Relaxed crystal structures

LiAuCl2 (R-3m), relaxed in r2SCAN:
{"group": "R-3m", "cell": {"a": 3.689, "c": 21.844}, "sites": [["Li", "3a", 0, 0, 0], ["Au", "3b", 0, 0, 0.5], ["Cl", "6c", 0, 0, 0.3951]]}

LiAuCl2 (P42/mcm), relaxed in r2SCAN:
{"group": "P4_2/mcm", "cell": {"a": 5.59, "c": 6.585}, "sites": [["Li", "2b", 0, 0, 0.25], ["Au", "2c", 0.5, 0.5, 0], ["Cl", "4i", 0.2106, 0.2106, 0]]}

RbAuF2 (I4/mcm), relaxed in r2SCAN:
{"group": "I4/mcm", "cell": {"a": 6.852, "c": 6.868}, "sites": [["Rb", "4a", 0, 0, 0.25], ["Au", "4d", 0, 0.5, 0], ["F", "8h", 0.206, 0.706, 0]]}

RbAuF2 (R-3m), relaxed in r2SCAN:
{"group": "R-3m", "cell": {"a": 4.305, "c": 19.313}, "sites": [["Rb", "3a", 0, 0, 0], ["Au", "3b", 0, 0, 0.5], ["F", "6c", 0, 0, 0.3975]]}

KAuCl2 (I4/mcm), relaxed in r2SCAN:
{"group": "I4/mcm", "cell": {"a": 7.703, "c": 7.586}, "sites": [["K", "4a", 0, 0, 0.25], ["Au", "4d", 0, 0.5, 0], ["Cl", "8h", 0.21, 0.71, 0]]}

KAuI2 (I4/mcm), relaxed in r2SCAN:
{"group": "I4/mcm", "cell": {"a": 8.589, "c": 8.733}, "sites": [["K", "4a", 0, 0, 0.25], ["Au", "4d", 0, 0.5, 0], ["I", "8h", 0.2119, 0.7119, 0]]}

RbAgF2 (I4/mcm), relaxed in r2SCAN:
{"group": "I4/mcm", "cell": {"a": 6.583, "c": 6.939}, "sites": [["Rb", "4a", 0, 0, 0.25], ["Ag", "4d", 0, 0.5, 0], ["F", "8h", 0.23, 0.73, 0]]}

RbAgF2 (Cmcm), relaxed in r2SCAN:
{"group": "Cmcm", "cell": {"a": 9.249, "b": 7.053, "c": 9.264}, "sites": [["Rb", "8e", 0.2373, 0, 0], ["Ag", "4c", 0, 0.2906, 0.25], ["Ag", "4c", 0, 0.709, 0.25], ["F", "8f", 0, 0.2642, 0.0186], ["F", "8g", 0.2321, 0.7375, 0.25]]}
